Relaxed surfaces of CdSiAs2 (I-42d)

Miller indices refer to the conventional cell with roughly a = 5.9 Å, c = 11.0 Å. A slab's termination, or an adsorbate's site, needn't be the most stable one. Unless it was free, the lattice is the bulk crystal's, which may come from another functional.

A (116) slab (28 As, 14 Cd and 14 Si atoms), relaxed in r2SCAN+rVV10 with the first 24 atoms held:
56
Lattice="8.3482 0 0 0 13.6474 0 0 0 24.8189" pbc="T T F"
Cd 0 5.987 10.509
Si 4.174 5.987 10.509
Cd 2.087 12.811 10.509
Si 6.261 12.811 10.509
As 1.92 1.771 10.858
As 0.167 8.595 10.858
As 6.428 1.465 10.991
As 4.007 8.288 10.991
Si 0 2.157 12.169
Cd 4.174 2.157 12.169
Si 2.087 8.981 12.169
Cd 6.261 8.981 12.169
As 4.341 4.765 12.517
As 6.094 11.589 12.517
As 8.181 4.458 12.65
As 2.254 11.282 12.65
Cd 2.087 5.151 13.828
Si 6.261 5.151 13.828
Cd 0 11.975 13.828
Si 4.174 11.975 13.828
As 0.167 0.935 14.177
As 1.92 7.759 14.177
As 4.007 0.628 14.31
As 6.428 7.452 14.31
As 0.278 2.851 7.221
As 1.81 9.675 7.221
As 3.974 2.45 7.466
As 6.461 9.273 7.466
Cd 7.783 0.437 7.621
Cd 2.652 7.261 7.621
Si 5.07 0.487 7.672
Si 5.365 7.311 7.672
Cd 6.401 3.069 8.679
Cd 4.034 9.893 8.679
Si 2.012 2.905 8.758
Si 0.075 9.729 8.758
As 6.1 5.681 9.224
As 4.335 12.504 9.224
As 2.241 5.248 9.316
As 8.194 12.071 9.316
Si 2.018 1.183 15.535
Cd 6.25 1.272 15.535
Si 0.069 8.006 15.535
Cd 4.185 8.096 15.535
As 5.862 3.954 15.887
As 4.574 10.777 15.887
As 1.945 3.503 16.042
As 0.142 10.327 16.042
Si 3.739 4.78 16.572
Si 6.696 11.603 16.572
Cd 8.118 4.875 16.843
Cd 2.317 11.698 16.843
As 1.314 0.27 17.662
As 3.255 6.748 17.654
As 0.773 7.094 17.662
As 7.181 13.571 17.654

A (312) slab (24 As, 12 Cd and 12 Si atoms), relaxed in r2SCAN+rVV10 with the first 23 atoms held:
48
Lattice="6.8458 0 0 -3.3346 15.6469 0 0 0 25.4831" pbc="T T F"
Si 0.878 1.685 10.72
Cd 1.756 5.596 10.72
Cd 2.633 9.508 10.72
Si 3.511 13.42 10.72
As 5.478 2.361 10.95
As -0.694 6.497 11.091
As 1.265 13.918 11.232
As 0.184 10.231 11.374
Cd 4.301 0.571 12.486
Cd 5.179 4.483 12.486
Si -0.789 8.395 12.486
Si 0.088 12.306 12.486
As -2.157 12.983 12.715
As 1.851 1.472 12.856
As 3.811 8.893 12.998
As 2.729 5.205 13.139
Si 1.756 3.369 14.251
Si 2.633 7.281 14.251
Cd 3.511 11.193 14.251
Cd -2.457 15.104 14.251
As 0.388 7.958 14.48
As 1.062 12.094 14.621
As -0.49 3.868 14.763
As 4.139 1.122 7.15
As 4.798 4.83 7.695
Cd 6.382 0.259 7.808
Cd 0.42 4.37 8.038
Si 4.371 2.761 8.852
As 2.623 7.52 8.943
As 3.126 11.785 9.073
Cd 0.324 15.018 9.071
Si 4.528 6.457 9.39
As 2.135 3.24 9.505
Cd -1.486 10.878 9.602
As -2.241 15.226 9.651
Si 4.668 2.206 14.99
As 1.952 15.636 14.999
Cd -1.28 6.204 15.668
Cd 0.559 9.977 16.076
Si 0.816 13.889 16.121
As 2.841 2.851 16.2
As -1.95 10.643 16.511
As 3.194 6.986 16.555
As -1.363 14.658 16.728
Si -2.571 12.741 17.141
Si 3.199 9.279 17.166
As 2.13 12.829 18.047
As 1.649 10.41 18.447

A (321) slab (28 As, 14 Cd and 14 Si atoms), relaxed in r2SCAN+rVV10 with the first 22 atoms held:
56
Lattice="6.8458 0 0 0.9661 17.0607 0 0 0 26.4491" pbc="T T F"
Si 0.878 2.697 11.237
As 5.478 3.412 11.245
As 3.811 10.256 11.165
Cd 3.511 12.832 11.642
As 1.062 13.803 11.715
Cd 5.179 5.905 12.047
As 2.729 6.795 12.444
Si 0.966 16.039 12.451
As 5.566 16.672 12.783
Si 2.633 9.113 12.856
As 7.233 9.827 12.864
Cd 4.301 2.187 13.261
As 1.851 3.158 13.334
Cd 6.934 12.321 13.666
Si 1.756 5.395 14.07
As 4.484 13.21 14.063
As 6.356 6.027 14.402
Si 4.389 15.529 14.475
As 2.143 16.243 14.483
Cd 6.056 8.602 14.88
As 3.607 9.574 14.952
Cd 0.878 1.676 15.285
As 4.787 4.679 7.4
As 2.643 7.692 7.646
Cd 0.376 4.28 7.946
As 4.083 1.017 8.086
Si 4.535 6.787 8.441
Cd 6.307 0.441 9.019
As 6.744 11.023 9.028
Cd 2.279 9.859 9.099
Si 4.314 3.068 9.159
As 4.489 13.969 9.336
As 2.154 3.897 9.69
Cd 1.838 6.575 9.985
As 6.124 7.389 10.028
Si 6.412 13.117 10.062
Cd 4.601 16.425 10.268
Si 6.054 9.648 10.811
As 1.162 0.344 10.873
As 5.273 2.564 15.736
Si 3.53 11.783 15.784
Si 5.159 4.904 16.128
As 2.91 5.576 16.101
As 1.237 12.415 16.079
Cd 7.448 14.938 16.195
As 5.037 15.935 16.718
Si 3.727 1.211 16.823
Cd 2.932 8.022 16.97
As 0.548 9.006 17.102
Cd 1.287 4.214 17.705
As 1.796 1.64 17.881
As 4.716 11.527 17.946
Si 7.146 11.214 17.974
Si 5.754 7.841 18.104
As 5.803 5.45 18.339
As 4.144 9.288 18.957

A (323) slab (28 As, 14 Cd and 14 Si atoms), relaxed in r2SCAN+rVV10 with the first 21 atoms held:
56
Lattice="10.7962 0 0 -3.8403 11.7417 0 0 0 24.4553" pbc="T T F"
As 1.627 9.027 10.247
Cd 0.501 6.663 10.553
As -2.416 10.093 10.56
Si 7.513 7.932 10.926
As 4.466 11.439 11.232
Si 3.728 9.202 11.299
As 4.781 1.171 11.665
As 1.126 2.364 11.739
Cd -0.056 10.472 11.672
Cd 0 0 12.045
As 7.879 3.43 12.052
Si 7.012 1.27 12.418
As 3.966 4.777 12.724
Si 3.228 2.54 12.791
Cd -0.557 3.809 13.163
As 0.44 6.25 13.156
As 7.581 7.443 13.23
Cd 6.455 5.079 13.536
As 3.538 8.509 13.544
Si 2.671 6.349 13.909
As -0.375 9.856 14.215
As 6.672 10.99 6.908
As -0.548 9.981 6.996
As 6.516 0.051 7.304
Cd -1.311 7.747 7.905
As 2.401 1.506 8.219
Cd 5.734 9.085 8.199
Si 1.385 10.302 8.308
Si -2.26 11.061 8.337
As 6.094 3.97 8.416
As 9.711 2.946 8.462
Cd 8.786 0.475 8.641
Cd 4.991 1.643 8.945
As 1.877 5.139 8.931
Si 1.089 3.029 9.452
Si 7.996 3.961 9.72
As -2.046 6.27 9.821
Cd 4.289 5.045 9.998
As 5.216 7.674 10.243
Si -1.168 7.603 14.351
Cd 5.899 8.903 14.607
Cd 2.092 10.291 14.678
As 6.973 11.318 14.692
As 7.107 0.884 14.766
As 3.029 1.773 15.047
Si 9.365 1.234 15.201
Si -1.623 11.343 15.684
As -0.989 3.333 15.927
Cd 1.675 3.844 15.916
Si 7.793 4.727 15.896
Cd 5.357 2.469 15.987
As 2.961 6.12 16.261
Si 5.329 5.765 16.427
As -1.984 6.804 16.558
As 6.527 7.714 16.862
As 6.36 4.099 17.722

A (301) slab (24 As, 12 Cd and 12 Si atoms), relaxed in r2SCAN+rVV10 with the first 23 atoms held:
48
Lattice="5.9031 0 0 -2.9515 16.5435 0 0 0 28.4263" pbc="T T F"
Cd 0 7.482 11.546
As 4.427 0.587 11.556
Si 2.952 10.151 12.03
As 1.239 3.214 12.272
Si 0 12.821 12.514
As 4.427 5.842 12.989
Cd 2.952 15.49 12.998
As 1.712 8.553 13.24
Cd 2.952 1.616 13.482
As -1.476 11.265 13.492
Si 0 4.286 13.966
As 1.239 13.892 14.208
Si 2.952 6.955 14.45
Cd 0 9.625 14.935
As -1.476 16.52 14.925
As 4.664 2.688 15.177
As 1.476 5.399 15.428
Cd 2.952 12.294 15.419
Si 0 14.964 15.903
As 4.191 8.027 16.145
Si 0 1.09 16.387
Cd 2.952 3.759 16.871
As 1.476 10.654 16.861
Cd 5.654 0.125 8.141
As 0.766 15.065 8.163
As 1.565 1.578 9.127
Cd 2.541 13.972 9.783
Cd -0.275 10.42 10.021
Si -0.098 16.225 10.052
As 3.783 8.787 10.227
Si -0.217 2.373 10.627
As 1.572 11.808 11.021
Cd 3.62 3.971 11.169
As -1.24 14.467 11.238
Cd 0.292 6.816 17.306
As -1.358 13.524 17.252
As 1.682 15.856 17.354
Si -0.457 11.469 17.774
Si 2.981 9.082 17.927
As 1.167 2.106 18.113
As 4.749 5.016 18.531
Cd 3.349 0.885 18.938
As 1.699 7.649 19.35
As -1.436 10.124 19.322
Si 2.825 5.64 19.559
Si -0.139 3.275 19.72
As 3.93 2.364 21.032
As 2.003 4.021 21.044

A (301) slab (36 As, 18 Cd and 18 Si atoms), relaxed in r2SCAN+rVV10 with the first 23 atoms held:
72
Lattice="5.9031 0 0 -2.9515 16.5435 0 0 0 34.2347" pbc="T T F"
Si 2.952 6.955 14.45
Cd 0 9.625 14.935
As -1.476 16.52 14.925
As 4.664 2.688 15.177
As 1.476 5.399 15.428
Cd 2.952 12.294 15.419
Si 0 14.964 15.903
As 4.191 8.027 16.145
Si 0 1.09 16.387
Cd 2.952 3.759 16.871
As 1.476 10.654 16.861
As -1.239 13.366 17.113
Cd 0 6.429 17.355
As 1.476 16.077 17.364
Si 2.952 9.098 17.839
As 1.239 2.161 18.081
Si 0 11.768 18.323
As 4.427 4.788 18.797
Cd 2.952 14.437 18.807
As 1.712 7.5 19.049
Cd 2.952 0.563 19.291
As -1.476 10.212 19.3
Si 0 3.233 19.775
Cd 5.686 0.108 8.172
As 0.768 15.087 8.165
As 1.581 1.558 9.183
Cd 2.507 13.931 9.771
Cd -0.259 10.469 9.982
As 3.764 8.85 10.111
Si -0.065 16.217 10.086
Si -0.195 2.281 10.706
Cd 3.626 3.846 11.05
As 1.58 11.804 11.052
As -1.26 14.457 11.203
As 4.437 0.506 11.659
Cd -0.363 7.745 11.79
Si 3.01 10.099 11.964
As 1.257 3.306 12.244
Si -0.039 12.847 12.486
As 4.357 5.727 12.936
Cd 2.994 15.403 13.052
As 1.703 8.548 13.19
Cd 2.91 1.632 13.507
As -1.487 11.266 13.459
Si 0.031 4.31 13.988
As 1.201 13.868 14.193
As 1.232 12.839 20.003
Si 2.976 5.901 20.253
As -1.441 15.438 20.698
Cd 0.071 8.652 20.785
As 4.648 1.613 20.978
As 1.498 4.359 21.23
Cd 3.041 11.391 21.281
Si -0.012 13.854 21.748
As 4.147 7.077 21.896
Si 2.891 16.446 22.131
Cd 2.89 2.638 22.704
As 1.645 9.662 22.684
Cd 0.214 5.812 23.041
As -1.294 12.426 23.146
As 1.664 14.727 23.176
Si -0.341 10.346 23.572
Si 3.02 8.015 23.754
As 1.113 0.954 23.862
As 4.748 3.941 24.273
Cd 0.361 16.338 24.718
As 1.681 6.563 25.096
As -1.303 8.977 25.111
Si 2.816 4.554 25.294
Si -0.153 2.183 25.457
As 3.917 1.292 26.785
As 1.985 2.938 26.779

A (101) slab (24 As, 12 Cd and 12 Si atoms), relaxed in r2SCAN+rVV10 with the first 22 atoms held:
48
Lattice="5.9031 0 0 0 12.3537 0 0 0 29.9367" pbc="T T F"
Cd 2.952 3.356 11.727
Cd 0 9.533 11.727
As 1.239 1.459 12.376
As 4.191 7.636 12.376
Cd 0 5.739 13.024
Cd 2.952 11.916 13.024
As 4.427 3.73 13.88
As 1.476 9.906 13.88
Si 0 1.946 14.32
Si 2.952 8.123 14.32
As 4.664 0.049 14.968
As 1.712 6.226 14.968
Si 2.952 4.329 15.617
Si 0 10.506 15.617
As 1.476 2.545 16.057
As 4.427 8.722 16.057
Cd 2.952 0.535 16.913
Cd 0 6.712 16.913
As 4.191 4.815 17.561
As 1.239 10.992 17.561
Cd 0 2.919 18.209
Cd 2.952 9.095 18.209
As 5.016 11.128 7.466
Cd 5.626 8.659 8.292
Cd 2.068 2.986 8.351
As 4.408 6.322 8.445
As 1.14 0.126 8.53
Si 0.131 4.636 9.132
Si 3.161 10.993 9.076
As 4.552 2.815 9.68
As 1.927 9.019 9.688
Si 3.088 7.048 10.339
Si 5.811 0.935 10.456
As 1.487 5.405 10.932
As 4.375 11.549 10.983
As 4.439 0.87 19.005
As 1.424 7.08 18.954
Si 2.859 5.339 19.48
Si 0.136 11.58 19.597
As 4.879 9.609 20.248
As 1.6 3.46 20.257
Si 3.083 1.639 20.805
Si 0.209 7.635 20.86
As 4.092 6.149 21.406
As 1.456 12.306 21.492
Cd 5.019 3.289 21.585
Cd 2.675 9.97 21.645
As 2.064 7.5 22.47

A (211) slab (16 As, 8 Cd and 8 Si atoms), relaxed in r2SCAN+rVV10 with the first 13 atoms held:
32
Lattice="6.8458 0 0 -0.7895 10.7673 0 0 0 24.1144" pbc="T T F"
As 3.811 9.725 10.179
Cd 5.179 5.29 10.396
As 2.729 6.11 10.923
Cd 4.301 1.432 11.038
As 1.851 2.381 11.256
Si 2.633 8.34 11.679
As 0.388 9.045 11.794
Si 1.756 4.481 12.32
As 6.356 5.057 12.744
Cd 0.878 0.622 12.962
As 5.274 1.442 13.488
Cd 6.056 7.531 13.603
As 3.607 8.48 13.821
Si 4.339 4.004 7.421
As 2.008 3.63 7.477
As 0.516 0.111 8.133
Cd 2.065 10.005 8.387
As 5.871 7.105 8.459
Cd 1.259 5.862 8.667
Si 0.851 2.329 9.083
As 5.389 2.881 9.203
Si 6.064 9.062 9.679
Si 5.206 3.563 14.395
As 2.945 4.514 14.426
Si 3.564 10.621 14.861
Cd 2.001 6.958 15.199
As 2.18 0.526 15.356
Cd 1.355 2.992 15.759
Si -0.14 9.82 16.141
As -0.248 7.58 16.341
As 5.797 2.88 16.684
As 5.599 0.314 16.869

A (101) slab (12 As, 6 Cd and 6 Si atoms), relaxed in r2SCAN+rVV10 with the first 10 atoms held:
24
Lattice="5.9031 0 0 -2.9515 6.1769 0 0 0 29.0808" pbc="T T F"
As 1.476 5.366 11.52
Cd 2.952 3.356 12.376
As 1.239 1.459 13.024
Cd 0 5.739 13.672
As -1.476 3.73 14.528
Si 0 1.946 14.968
As 4.664 0.049 15.617
Si 2.952 4.329 16.265
As 1.476 2.545 16.705
Cd 2.952 0.535 17.561
As 0.825 4.188 7.531
Cd 2.61 5.915 7.899
Cd 2.688 2.738 8.705
As 1.587 0.431 9.383
Si 0.089 4.731 9.714
As -1.221 2.871 10.377
Si 0.007 0.965 11.101
As -1.717 4.803 18.18
Cd 0.071 3.037 18.986
As 4.563 0.928 19.652
Si 2.978 5.204 20.182
Si 2.596 1.33 20.752
As 1.654 3.43 21.05
As -1.35 5.732 21.78
